Relaxed structures: Pmn21 TaIrTe4(001) on I4/mmm MoSi2(001)

3 cells of TaIrTe4(001) on 14 of MoSi2(001), with [100] along [3-20]; the film is strained by +2.4% and −2.6% in the plane and +0.4% along its normal. The learned potential PET-MAD placed the film on the substrate, for up to three pairs of terminations. DFT then relaxed up to 6 Å on each side of the interface, with the rest of the substrate held and the rest of the film rigid, and the same atoms of each slab alone.

The interface (12 Ir, 42 Mo, 84 Si, 12 Ta and 48 Te atoms), relaxed in r2SCAN+rVV10:
198
Lattice="-9.5937 6.3958 0 -3.1979 -12.7916 0 0 0 38.4" pbc="T T F"
Si -4.794 -11.196 7.611
Si -7.992 -7.998 7.611
Si -4.794 -7.998 7.611
Si -11.19 -4.8 7.611
Si -7.992 -4.8 7.611
Si -4.794 -4.8 7.611
Si -1.597 -4.8 7.611
Si -11.19 -1.602 7.611
Si -7.992 -1.602 7.611
Si -4.794 -1.602 7.611
Si -1.597 -1.602 7.611
Si -7.992 1.596 7.611
Si -4.794 1.596 7.611
Si -7.992 4.794 7.611
Mo -6.396 -9.595 8.851
Mo -3.198 -9.596 8.851
Mo -9.594 -6.398 8.851
Mo -6.396 -6.398 8.851
Mo -3.198 -6.398 8.851
Mo -9.594 -3.2 8.851
Mo -6.396 -3.2 8.851
Mo -3.198 -3.2 8.851
Mo -9.594 -0.002 8.851
Mo -6.396 -0.002 8.851
Mo -3.198 -0.002 8.851
Mo 0 -0.002 8.851
Mo -9.594 3.196 8.851
Mo -6.396 3.196 8.851
Si -4.796 -11.194 10.107
Si -7.994 -7.996 10.107
Si -4.796 -7.996 10.107
Si -11.192 -4.798 10.107
Si -7.994 -4.798 10.107
Si -4.796 -4.798 10.107
Si -1.598 -4.798 10.107
Si -11.192 -1.6 10.107
Si -7.994 -1.6 10.107
Si -4.796 -1.6 10.107
Si -1.598 -1.6 10.107
Si -7.994 1.598 10.107
Si -4.796 1.598 10.107
Si -7.994 4.795 10.107
Si -6.396 -9.594 11.41
Si -3.198 -9.594 11.41
Si -9.594 -6.396 11.41
Si -6.396 -6.396 11.41
Si -3.198 -6.396 11.41
Si -9.594 -3.198 11.41
Si -6.396 -3.198 11.41
Si -3.198 -3.198 11.41
Si -9.594 0 11.41
Si -6.396 0 11.41
Si -3.198 0 11.41
Si 0 0 11.41
Si -9.594 3.198 11.41
Si -6.396 3.198 11.41
Mo -4.797 -11.193 12.682
Mo -7.995 -7.995 12.682
Mo -4.797 -7.995 12.682
Mo -11.193 -4.797 12.682
Mo -7.995 -4.797 12.682
Mo -4.797 -4.797 12.682
Mo -1.599 -4.797 12.682
Mo -11.193 -1.599 12.682
Mo -7.995 -1.599 12.682
Mo -4.797 -1.599 12.682
Mo -1.599 -1.599 12.682
Mo -7.995 1.599 12.682
Mo -4.797 1.599 12.682
Mo -7.995 4.797 12.682
Si -6.404 -9.598 13.998
Si -3.198 -9.599 13.987
Si -9.595 -6.403 13.99
Si -6.397 -6.399 13.986
Si -3.194 -6.389 13.993
Si -9.596 -3.195 13.991
Si -6.395 -3.199 13.988
Si -3.199 -3.204 13.992
Si -9.599 -0.005 13.996
Si -6.396 -0.001 13.989
Si -3.2 0.009 13.994
Si -0.004 0 13.989
Si -9.595 3.201 13.994
Si -6.391 3.205 13.996
Si -4.807 -11.19 15.296
Si -7.988 -7.997 15.315
Si -4.792 -8.004 15.256
Si -11.19 -4.801 15.286
Si -7.983 -4.794 15.264
Si -4.792 -4.802 15.296
Si -1.586 -4.791 15.313
Si -11.193 -1.603 15.301
Si -7.997 -1.601 15.294
Si -4.792 -1.599 15.273
Si -1.605 -1.598 15.286
Si -7.992 1.6 15.265
Si -4.8 1.607 15.315
Si -7.991 4.799 15.297
Mo -6.379 -6.412 16.539
Mo -9.58 -3.213 16.542
Mo -6.375 -9.597 16.577
Mo -3.21 -9.601 16.581
Mo -9.605 -6.377 16.57
Mo -3.212 -6.379 16.564
Mo -6.394 -3.209 16.581
Mo -3.204 -3.18 16.559
Mo -9.584 -0.012 16.572
Mo -6.409 -0.01 16.554
Mo -3.2 0.01 16.567
Mo -0.013 -0.015 16.568
Mo -9.563 3.207 16.596
Mo -6.402 3.209 16.582
Si -4.793 -7.989 17.728
Si -7.958 1.587 17.738
Si -11.246 -4.816 17.798
Si -7.946 -4.805 17.752
Si -1.632 -4.798 17.848
Si -11.192 -1.62 17.82
Si -8 -1.593 17.846
Si -4.822 -1.606 17.764
Si -1.61 -1.599 17.795
Si -4.769 -11.221 17.871
Si -8.022 -7.968 17.871
Si -4.8 -4.805 17.865
Si -4.822 1.606 17.87
Si -7.982 4.859 17.878
Te -10.782 -3.606 20.239
Te -7.651 -5.774 20.3
Te -1.338 -2.689 20.326
Te -4.422 -7.885 20.359
Te -4.474 -0.489 20.376
Te -7.718 1.542 20.412
Te -10.88 -7.428 20.72
Te -4.436 -11.6 20.77
Te -7.664 -9.503 20.766
Te -4.492 -4.203 20.875
Te -7.684 -2.043 20.896
Te -10.876 0.09 20.903
Ta -3.072 -9.449 22.166
Ta -6.364 -7.318 22.211
Ta -9.566 -5.137 22.161
Ir -3.233 -2.12 22.172
Ir -6.424 -0.031 22.196
Ir -9.628 2.109 22.216
Ir -3.539 -6.262 22.312
Ir -6.763 -4.17 22.282
Ir -9.938 -1.999 22.334
Ta -0.443 -1.189 22.318
Ta -6.817 3.125 22.33
Ta -3.614 1.042 22.359
Te -5.505 -2.143 23.539
Te -11.958 -5.361 23.64
Te -2.317 -4.22 23.553
Te -8.69 0.008 23.598
Te -5.505 -9.568 23.697
Te -8.776 -7.439 23.671
Te -2.27 -7.842 24.128
Te -5.478 -5.713 24.123
Te -8.665 -3.596 24.115
Te -2.389 -0.593 24.21
Te -5.594 1.531 24.221
Te -8.782 3.664 24.217
Te -4.3 -11.068 27.04
Te -7.498 -8.936 27.04
Te -10.695 -6.804 27.04
Te -4.181 -3.417 27.075
Te -7.379 -1.285 27.075
Te -10.577 0.847 27.075
Te -4.26 -7.283 27.504
Te -7.458 -5.151 27.504
Te -10.656 -3.019 27.504
Te -1.033 -1.933 27.685
Te -4.231 0.199 27.685
Te -7.428 2.331 27.685
Ta -5.546 -9.483 28.913
Ta -8.744 -7.351 28.913
Ta -11.942 -5.219 28.913
Ir -2.26 -3.968 28.904
Ir -5.458 -1.836 28.904
Ir -8.656 0.296 28.904
Ta -1.868 -7.119 29.017
Ta -5.066 -4.987 29.017
Ta -8.264 -2.855 29.017
Ir -1.966 0.15 29.061
Ir -5.164 2.282 29.061
Ir -8.362 4.414 29.061
Te -3.194 -1.889 30.314
Te -6.392 0.243 30.314
Te -9.59 2.375 30.314
Te -3.163 -9.323 30.447
Te -6.361 -7.191 30.447
Te -9.559 -5.059 30.447
Te -3.129 -5.549 30.903
Te -6.327 -3.417 30.903
Te -9.525 -1.285 30.903
Te -3.222 1.764 30.88
Te -6.42 3.896 30.88
Te -9.617 6.028 30.88

The strained slab of Pmn21 TaIrTe4(001) alone (12 Ir, 12 Ta and 48 Te atoms), relaxed in r2SCAN+rVV10:
72
Lattice="-9.5937 6.3958 0 -3.1979 -12.7916 0 0 0 24" pbc="T T F"
Te -4.728 -7.916 6.648
Te -7.926 -5.784 6.648
Te -11.124 -3.652 6.648
Te -1.631 -2.762 6.791
Te -4.829 -0.631 6.791
Te -8.027 1.501 6.791
Te -4.795 -11.712 7.183
Te -7.993 -9.58 7.183
Te -11.191 -7.448 7.183
Te -1.612 -6.388 7.3
Te -4.81 -4.255 7.3
Te -8.008 -2.124 7.3
Ta -3.484 -9.496 8.54
Ta -6.682 -7.364 8.54
Ta -9.88 -5.232 8.54
Ir -3.574 -2.248 8.598
Ir -6.772 -0.116 8.598
Ir -9.97 2.016 8.598
Ir -3.886 -6.353 8.675
Ir -7.084 -4.221 8.675
Ir -10.282 -2.089 8.675
Ta -0.766 -1.207 8.747
Ta -3.964 0.925 8.747
Ta -7.162 3.057 8.747
Te -2.651 -4.346 9.961
Te -5.849 -2.214 9.961
Te -9.047 -0.082 9.961
Te -5.853 -9.653 10.079
Te -9.051 -7.521 10.079
Te -12.249 -5.389 10.079
Te -2.617 -7.945 10.499
Te -5.814 -5.813 10.499
Te -9.012 -3.681 10.499
Te -2.733 -0.679 10.625
Te -5.931 1.453 10.625
Te -9.129 3.585 10.625
Te -4.524 -11.09 13.388
Te -7.722 -8.958 13.388
Te -10.92 -6.826 13.388
Te -4.406 -3.439 13.423
Te -7.604 -1.307 13.423
Te -10.802 0.825 13.423
Te -4.484 -7.304 13.853
Te -7.682 -5.173 13.853
Te -10.88 -3.041 13.853
Te -1.257 -1.955 14.033
Te -4.455 0.177 14.033
Te -7.653 2.309 14.033
Ta -5.77 -9.505 15.261
Ta -8.968 -7.373 15.261
Ta -12.166 -5.241 15.261
Ir -2.485 -3.99 15.253
Ir -5.682 -1.858 15.253
Ir -8.88 0.274 15.253
Ta -2.093 -7.141 15.365
Ta -5.291 -5.009 15.365
Ta -8.489 -2.877 15.365
Ir -2.191 0.128 15.41
Ir -5.389 2.26 15.41
Ir -8.587 4.392 15.41
Te -3.418 -1.911 16.663
Te -6.616 0.221 16.663
Te -9.814 2.353 16.663
Te -3.388 -9.345 16.795
Te -6.586 -7.213 16.795
Te -9.784 -5.081 16.795
Te -0.248 -0.39 17.229
Te -3.446 1.742 17.229
Te -6.644 3.874 17.229
Te -3.353 -5.571 17.252
Te -6.551 -3.439 17.252
Te -9.749 -1.307 17.252
